Relaxed structures from a DFT study of interstitial Si at the 30° Shockley partial in Si (Fd-3m)

They can include metastable forms and reference structures, such as a clean host or a free molecule. Learned potentials proposed many of the starting structures, and made any amorphous part.

The defect in the perfect supercell (Si577, charge +1, net moment 1 μB), relaxed in r2SCAN:
577
Lattice="20.0042 -18.8602 0 20.0042 18.8602 0 0 0 15.3993" pbc="T T T"
Si 20.004 -18.854 0.002
Si 20.002 -16.497 0.002
Si 22.224 -15.713 0.002
Si 15.556 -13.352 0.002
Si 22.223 -13.356 0.002
Si 17.779 -12.569 0.002
Si 24.446 -12.57 0.002
Si 11.112 -10.211 0.002
Si 17.778 -10.212 0.002
Si 24.444 -10.213 0.002
Si 13.334 -9.426 0.002
Si 20.001 -9.427 0.002
Si 26.666 -9.429 -0.001
Si 13.333 -7.069 0.002
Si 20 -7.07 0.002
Si 26.654 -7.073 0.005
Si 8.889 -6.283 0.002
Si 15.556 -6.285 0.002
Si 22.221 -6.284 0.002
Si 28.868 -6.271 0.017
Si 8.888 -3.926 0.002
Si 15.556 -3.928 0.002
Si 22.223 -3.927 0.002
Si 28.883 -3.915 0.004
Si 35.565 -3.914 0.008
Si 4.444 -3.14 0.002
Si 11.111 -3.142 0.002
Si 17.779 -3.143 0.002
Si 24.445 -3.139 0.002
Si 31.098 -3.111 0.027
Si 4.442 -0.783 0.002
Si 11.11 -0.785 0.002
Si 17.78 -0.786 0.002
Si 24.446 -0.782 0.002
Si 31.111 -0.758 0.01
Si 37.785 -0.777 0.003
Si 6.664 0.001 0.002
Si 13.333 -0.002 0.002
Si 20.002 0.001 0.002
Si 26.668 0.007 0.003
Si 33.339 0.012 0.005
Si 6.661 2.357 0.002
Si 13.333 2.356 0.002
Si 20.004 2.358 0.002
Si 26.67 2.364 0.002
Si 33.338 2.369 0.003
Si 8.884 3.139 0.002
Si 15.556 3.138 0.002
Si 22.226 3.145 0.002
Si 28.891 3.151 0.003
Si 35.562 3.151 0.003
Si 8.876 5.495 0.001
Si 15.565 5.495 0.004
Si 22.228 5.502 0.002
Si 28.893 5.508 0.002
Si 11.103 6.263 0.009
Si 17.786 6.283 0.002
Si 24.45 6.291 0.002
Si 31.116 6.292 0.002
Si 11.093 8.616 0.039
Si 17.792 8.639 0.005
Si 24.451 8.648 0.002
Si 20.012 9.434 0.002
Si 26.673 9.435 0.002
Si 13.366 11.814 0.023
Si 20.008 11.791 0.003
Si 26.671 11.792 0.002
Si 15.586 12.588 0.002
Si 22.23 12.578 0.003
Si 22.226 14.935 0.002
Si 17.786 15.725 0.003
Si 13.352 9.351 0.142
Si 18.891 -15.712 1.927
Si 18.89 -13.355 1.927
Si 25.554 -13.358 1.927
Si 14.445 -12.568 1.927
Si 21.112 -12.57 1.927
Si 14.445 -10.211 1.927
Si 21.11 -10.213 1.927
Si 27.766 -10.217 1.929
Si 10.001 -9.426 1.927
Si 16.667 -9.427 1.927
Si 23.332 -9.427 1.927
Si 29.985 -9.429 1.946
Si 10 -7.069 1.927
Si 16.666 -7.07 1.926
Si 23.329 -7.07 1.928
Si 29.989 -7.072 1.929
Si 12.222 -6.284 1.927
Si 18.889 -6.285 1.926
Si 25.549 -6.283 1.93
Si 32.206 -6.276 1.944
Si 5.555 -3.925 1.927
Si 12.222 -3.927 1.927
Si 18.89 -3.929 1.926
Si 25.555 -3.925 1.927
Si 32.228 -3.916 1.931
Si 7.777 -3.141 1.927
Si 14.445 -3.143 1.927
Si 21.112 -3.142 1.927
Si 27.775 -3.133 1.931
Si 34.45 -3.133 1.931
Si 1.11 -0.781 1.927
Si 7.776 -0.784 1.927
Si 14.445 -0.786 1.927
Si 21.114 -0.785 1.926
Si 27.778 -0.776 1.929
Si 34.45 -0.776 1.929
Si 3.332 0.004 1.927
Si 9.999 0 1.927
Si 16.669 -0.003 1.926
Si 23.335 0.003 1.927
Si 29.998 0.017 1.934
Si 36.673 0.007 1.928
Si 3.33 2.361 1.927
Si 9.997 2.357 1.928
Si 16.671 2.355 1.927
Si 23.337 2.36 1.927
Si 30.002 2.371 1.93
Si 36.672 2.364 1.927
Si 5.553 3.145 1.927
Si 12.222 3.136 1.929
Si 18.893 3.142 1.927
Si 25.559 3.148 1.927
Si 32.226 3.151 1.928
Si 12.222 5.492 1.934
Si 18.897 5.499 1.928
Si 25.561 5.505 1.927
Si 32.227 5.508 1.927
Si 14.453 6.249 1.939
Si 7.773 6.287 1.928
Si 21.118 6.288 1.927
Si 27.782 6.292 1.927
Si 21.12 8.645 1.928
Si 27.784 8.649 1.926
Si 16.708 9.436 1.94
Si 23.341 9.434 1.926
Si 16.676 11.793 1.937
Si 23.339 11.791 1.928
Si 18.899 12.58 1.928
Si 25.561 12.578 1.927
Si 18.894 14.937 1.929
Si 21.117 15.722 1.927
Si 14.517 8.597 2.035
Si 20.003 -18.855 3.852
Si 20.001 -16.498 3.852
Si 22.224 -15.713 3.852
Si 15.556 -13.354 3.852
Si 22.222 -13.356 3.852
Si 17.778 -12.57 3.852
Si 24.445 -12.571 3.852
Si 11.111 -10.211 3.852
Si 17.777 -10.213 3.852
Si 24.44 -10.214 3.853
Si 13.334 -9.426 3.852
Si 19.999 -9.427 3.852
Si 26.661 -9.427 3.855
Si 13.333 -7.069 3.852
Si 19.998 -7.071 3.852
Si 26.663 -7.07 3.853
Si 8.889 -6.283 3.852
Si 15.555 -6.285 3.851
Si 22.219 -6.284 3.853
Si 28.885 -6.281 3.855
Si 8.888 -3.926 3.852
Si 15.556 -3.928 3.851
Si 22.222 -3.927 3.852
Si 28.889 -3.924 3.852
Si 35.563 -3.922 3.854
Si 4.445 -3.139 3.852
Si 11.111 -3.142 3.852
Si 17.779 -3.145 3.851
Si 24.444 -3.139 3.852
Si 31.11 -3.135 3.855
Si 4.443 -0.782 3.852
Si 11.111 -0.786 3.852
Si 17.781 -0.789 3.85
Si 24.446 -0.782 3.852
Si 31.114 -0.777 3.853
Si 37.784 -0.78 3.852
Si 6.666 0.002 3.852
Si 13.334 -0.004 3.852
Si 20.002 0 3.851
Si 26.667 0.007 3.853
Si 33.337 0.008 3.853
Si 6.664 2.359 3.852
Si 13.335 2.353 3.854
Si 20.005 2.357 3.851
Si 26.669 2.364 3.853
Si 33.337 2.365 3.852
Si 8.887 3.143 3.852
Si 15.561 3.129 3.857
Si 22.226 3.145 3.851
Si 35.56 3.149 3.852
Si 28.89 3.153 3.854
Si 8.885 5.5 3.852
Si 15.57 5.483 3.864
Si 22.229 5.502 3.851
Si 28.892 5.509 3.853
Si 11.109 6.283 3.855
Si 17.788 6.284 3.854
Si 24.45 6.291 3.851
Si 31.115 6.292 3.852
Si 11.108 8.639 3.857
Si 17.803 8.642 3.864
Si 24.453 8.648 3.85
Si 13.325 9.437 3.877
Si 20.02 9.434 3.857
Si 26.674 9.435 3.851
Si 13.339 11.792 3.856
Si 20.008 11.791 3.854
Si 26.671 11.792 3.852
Si 15.559 12.581 3.855
Si 22.229 12.579 3.852
Si 22.227 14.936 3.852
Si 17.782 15.723 3.853
Si 18.89 -15.712 5.777
Si 18.889 -13.355 5.776
Si 25.556 -13.358 5.777
Si 14.445 -12.569 5.777
Si 21.111 -12.57 5.776
Si 14.444 -10.212 5.777
Si 21.108 -10.213 5.776
Si 27.776 -10.216 5.777
Si 10.001 -9.425 5.777
Si 16.666 -9.427 5.777
Si 23.329 -9.427 5.776
Si 29.998 -9.428 5.777
Si 10 -7.069 5.777
Si 16.665 -7.07 5.777
Si 23.331 -7.07 5.777
Si 30 -7.071 5.777
Si 12.222 -6.284 5.777
Si 18.887 -6.285 5.777
Si 25.552 -6.283 5.776
Si 32.221 -6.281 5.777
Si 5.556 -3.925 5.777
Si 12.222 -3.928 5.777
Si 18.89 -3.928 5.777
Si 25.555 -3.926 5.777
Si 32.227 -3.923 5.777
Si 7.778 -3.14 5.777
Si 14.445 -3.145 5.777
Si 21.111 -3.141 5.777
Si 27.777 -3.138 5.777
Si 34.449 -3.136 5.777
Si 1.11 -0.781 5.777
Si 7.777 -0.783 5.777
Si 14.446 -0.788 5.776
Si 21.113 -0.785 5.777
Si 27.78 -0.78 5.777
Si 34.45 -0.779 5.777
Si 3.332 0.004 5.777
Si 10 0 5.777
Si 16.671 -0.01 5.777
Si 23.334 0.003 5.777
Si 30.001 0.008 5.777
Si 36.672 0.006 5.777
Si 16.676 2.345 5.777
Si 3.33 2.361 5.777
Si 9.999 2.357 5.777
Si 23.337 2.36 5.777
Si 30.003 2.365 5.777
Si 36.672 2.363 5.777
Si 5.553 3.146 5.777
Si 12.222 3.139 5.777
Si 18.895 3.14 5.777
Si 25.558 3.149 5.777
Si 32.225 3.15 5.777
Si 12.223 5.496 5.777
Si 18.9 5.497 5.777
Si 25.56 5.506 5.777
Si 32.226 5.507 5.777
Si 7.774 6.288 5.777
Si 14.446 6.281 5.777
Si 21.121 6.287 5.777
Si 27.781 6.294 5.777
Si 14.457 8.64 5.777
Si 21.131 8.645 5.777
Si 27.782 8.651 5.777
Si 16.677 9.435 5.777
Si 23.348 9.435 5.777
Si 16.673 11.792 5.777
Si 23.34 11.792 5.777
Si 18.895 12.579 5.777
Si 25.561 12.578 5.777
Si 18.893 14.937 5.777
Si 21.116 15.722 5.777
Si 20.003 -18.855 7.701
Si 20.001 -16.498 7.701
Si 22.224 -15.713 7.701
Si 15.556 -13.354 7.701
Si 22.222 -13.356 7.701
Si 17.778 -12.57 7.701
Si 24.444 -12.571 7.701
Si 11.111 -10.211 7.702
Si 17.777 -10.213 7.702
Si 24.439 -10.214 7.7
Si 13.334 -9.426 7.702
Si 19.999 -9.428 7.702
Si 26.66 -9.428 7.699
Si 13.333 -7.069 7.702
Si 19.998 -7.071 7.701
Si 26.663 -7.071 7.7
Si 8.889 -6.283 7.702
Si 15.555 -6.285 7.702
Si 22.219 -6.284 7.7
Si 28.884 -6.281 7.698
Si 8.888 -3.926 7.702
Si 15.556 -3.928 7.702
Si 22.222 -3.927 7.701
Si 28.889 -3.924 7.701
Si 35.563 -3.922 7.699
Si 4.445 -3.139 7.702
Si 11.111 -3.142 7.702
Si 17.779 -3.145 7.702
Si 24.444 -3.139 7.701
Si 31.11 -3.136 7.698
Si 4.443 -0.782 7.701
Si 11.111 -0.786 7.701
Si 17.781 -0.789 7.703
Si 24.446 -0.782 7.701
Si 31.114 -0.777 7.7
Si 37.784 -0.78 7.701
Si 6.666 0.003 7.701
Si 13.334 -0.004 7.701
Si 20.002 0 7.702
Si 26.667 0.007 7.7
Si 33.337 0.008 7.7
Si 6.664 2.36 7.701
Si 13.335 2.352 7.699
Si 20.005 2.357 7.702
Si 26.669 2.364 7.701
Si 33.337 2.365 7.701
Si 8.887 3.143 7.701
Si 15.561 3.129 7.697
Si 22.226 3.145 7.702
Si 35.56 3.149 7.701
Si 28.89 3.153 7.699
Si 8.885 5.501 7.701
Si 15.57 5.483 7.69
Si 22.229 5.502 7.702
Si 28.892 5.509 7.7
Si 11.109 6.283 7.699
Si 17.787 6.284 7.7
Si 24.45 6.291 7.702
Si 31.115 6.293 7.701
Si 11.108 8.639 7.696
Si 17.803 8.642 7.689
Si 24.453 8.648 7.703
Si 13.325 9.437 7.677
Si 20.02 9.434 7.697
Si 26.674 9.435 7.703
Si 13.339 11.793 7.697
Si 20.008 11.791 7.7
Si 26.671 11.792 7.702
Si 15.559 12.582 7.699
Si 22.229 12.579 7.701
Si 22.227 14.936 7.701
Si 17.782 15.723 7.701
Si 14.518 8.598 9.519
Si 18.89 -15.712 9.626
Si 18.89 -13.355 9.626
Si 25.554 -13.358 9.626
Si 14.445 -12.568 9.626
Si 21.112 -12.57 9.626
Si 14.444 -10.211 9.626
Si 21.11 -10.213 9.626
Si 27.765 -10.216 9.624
Si 10.001 -9.426 9.627
Si 16.667 -9.427 9.626
Si 23.332 -9.427 9.626
Si 29.985 -9.43 9.607
Si 10 -7.069 9.627
Si 16.666 -7.07 9.626
Si 23.329 -7.07 9.624
Si 29.989 -7.073 9.625
Si 12.222 -6.284 9.627
Si 18.889 -6.285 9.627
Si 25.55 -6.283 9.623
Si 32.205 -6.276 9.609
Si 5.555 -3.925 9.626
Si 12.222 -3.927 9.626
Si 18.89 -3.929 9.627
Si 25.555 -3.925 9.626
Si 32.228 -3.916 9.622
Si 7.778 -3.141 9.626
Si 14.445 -3.143 9.626
Si 21.112 -3.142 9.626
Si 27.775 -3.133 9.622
Si 34.45 -3.133 9.622
Si 1.11 -0.781 9.626
Si 7.776 -0.784 9.626
Si 14.445 -0.786 9.626
Si 21.114 -0.785 9.627
Si 27.778 -0.776 9.624
Si 34.45 -0.776 9.624
Si 3.333 0.004 9.626
Si 9.999 0 9.626
Si 16.669 -0.003 9.627
Si 23.335 0.003 9.626
Si 29.998 0.016 9.619
Si 36.673 0.007 9.625
Si 3.33 2.361 9.626
Si 9.998 2.357 9.626
Si 16.671 2.354 9.626
Si 23.337 2.36 9.627
Si 30.002 2.371 9.623
Si 36.672 2.364 9.626
Si 5.553 3.145 9.626
Si 12.223 3.136 9.624
Si 18.893 3.142 9.626
Si 25.559 3.148 9.626
Si 32.226 3.151 9.625
Si 12.222 5.493 9.619
Si 18.897 5.499 9.625
Si 25.561 5.505 9.627
Si 32.227 5.508 9.626
Si 14.453 6.249 9.615
Si 7.773 6.287 9.625
Si 21.118 6.288 9.627
Si 27.782 6.292 9.626
Si 21.12 8.645 9.626
Si 27.784 8.649 9.627
Si 16.709 9.437 9.614
Si 23.341 9.434 9.627
Si 16.676 11.794 9.617
Si 23.339 11.792 9.626
Si 18.899 12.58 9.626
Si 25.561 12.578 9.626
Si 18.894 14.938 9.625
Si 21.117 15.723 9.626
Si 13.352 9.351 11.411
Si 26.654 -7.073 11.548
Si 28.868 -6.27 11.537
Si 28.883 -3.915 11.549
Si 35.565 -3.913 11.545
Si 31.098 -3.111 11.526
Si 31.111 -0.757 11.544
Si 33.339 0.012 11.549
Si 15.565 5.495 11.549
Si 11.102 6.262 11.544
Si 11.092 8.615 11.514
Si 17.793 8.639 11.548
Si 13.366 11.815 11.53
Si 20.004 -18.854 11.551
Si 20.002 -16.497 11.551
Si 22.225 -15.713 11.551
Si 15.556 -13.352 11.551
Si 22.223 -13.355 11.551
Si 17.779 -12.569 11.551
Si 24.446 -12.57 11.551
Si 11.112 -10.211 11.552
Si 17.778 -10.212 11.551
Si 24.444 -10.213 11.551
Si 13.334 -9.426 11.552
Si 20.001 -9.427 11.551
Si 26.666 -9.429 11.554
Si 13.333 -7.069 11.551
Si 20 -7.07 11.551
Si 8.889 -6.283 11.552
Si 15.556 -6.285 11.551
Si 22.221 -6.284 11.551
Si 8.888 -3.926 11.551
Si 15.556 -3.928 11.551
Si 22.223 -3.927 11.551
Si 4.444 -3.14 11.552
Si 11.111 -3.142 11.551
Si 17.779 -3.143 11.552
Si 24.445 -3.139 11.551
Si 4.442 -0.783 11.551
Si 11.11 -0.785 11.551
Si 17.78 -0.786 11.552
Si 24.446 -0.782 11.551
Si 37.785 -0.777 11.55
Si 6.664 0 11.551
Si 13.334 -0.002 11.551
Si 20.002 0 11.551
Si 26.668 0.007 11.551
Si 6.661 2.357 11.551
Si 13.333 2.356 11.551
Si 20.004 2.358 11.551
Si 26.67 2.364 11.551
Si 33.338 2.369 11.55
Si 8.883 3.139 11.551
Si 15.557 3.138 11.552
Si 22.226 3.145 11.552
Si 28.891 3.151 11.551
Si 35.562 3.151 11.551
Si 8.876 5.495 11.552
Si 22.228 5.502 11.551
Si 28.893 5.508 11.551
Si 17.786 6.283 11.551
Si 24.45 6.291 11.552
Si 31.116 6.292 11.551
Si 24.451 8.648 11.552
Si 20.012 9.435 11.552
Si 26.672 9.435 11.552
Si 20.008 11.791 11.55
Si 26.671 11.792 11.552
Si 15.587 12.589 11.552
Si 22.23 12.578 11.551
Si 22.226 14.935 11.551
Si 17.786 15.725 11.551
Si 18.894 -15.708 13.476
Si 18.891 -13.352 13.476
Si 25.557 -13.357 13.476
Si 14.445 -12.568 13.476
Si 21.114 -12.569 13.476
Si 14.445 -10.211 13.476
Si 21.112 -10.212 13.476
Si 27.784 -10.212 13.476
Si 10.001 -9.426 13.476
Si 16.667 -9.427 13.476
Si 23.335 -9.427 13.476
Si 10 -7.069 13.476
Si 16.667 -7.07 13.476
Si 23.331 -7.07 13.476
Si 29.959 -7.035 13.477
Si 12.222 -6.284 13.476
Si 18.889 -6.285 13.476
Si 25.552 -6.282 13.476
Si 32.16 -6.129 13.476
Si 5.555 -3.926 13.476
Si 12.222 -3.927 13.476
Si 18.89 -3.928 13.476
Si 25.555 -3.925 13.476
Si 32.227 -3.782 13.476
Si 7.777 -3.141 13.476
Si 14.445 -3.143 13.476
Si 21.112 -3.141 13.476
Si 27.775 -3.133 13.476
Si 34.478 -3.11 13.476
Si 1.11 -0.78 13.476
Si 7.775 -0.785 13.476
Si 14.445 -0.786 13.476
Si 21.113 -0.784 13.476
Si 27.779 -0.776 13.476
Si 34.458 -0.757 13.476
Si 3.332 0.004 13.476
Si 9.998 -0.001 13.476
Si 16.668 -0.002 13.476
Si 23.335 0.003 13.476
Si 30 0.011 13.476
Si 36.681 0.017 13.476
Si 3.33 2.361 13.476
Si 9.996 2.356 13.476
Si 16.67 2.356 13.476
Si 23.337 2.36 13.476
Si 30.003 2.368 13.476
Si 36.676 2.372 13.476
Si 5.552 3.145 13.476
Si 12.22 3.136 13.476
Si 18.893 3.142 13.476
Si 25.558 3.148 13.476
Si 32.226 3.15 13.476
Si 12.211 5.493 13.476
Si 18.897 5.499 13.476
Si 25.56 5.505 13.476
Si 32.227 5.507 13.476
Si 7.774 6.291 13.476
Si 14.438 6.261 13.476
Si 21.118 6.288 13.476
Si 27.782 6.292 13.476
Si 14.489 8.634 13.477
Si 21.12 8.645 13.476
Si 27.783 8.649 13.476
Si 10.037 9.447 13.476
Si 16.698 9.442 13.476
Si 23.341 9.434 13.477
Si 12.678 10.382 13.475
Si 16.682 11.795 13.476
Si 23.339 11.791 13.476
Si 18.904 12.582 13.476
Si 25.561 12.578 13.476
Si 18.895 14.938 13.476
Si 21.117 15.723 13.476
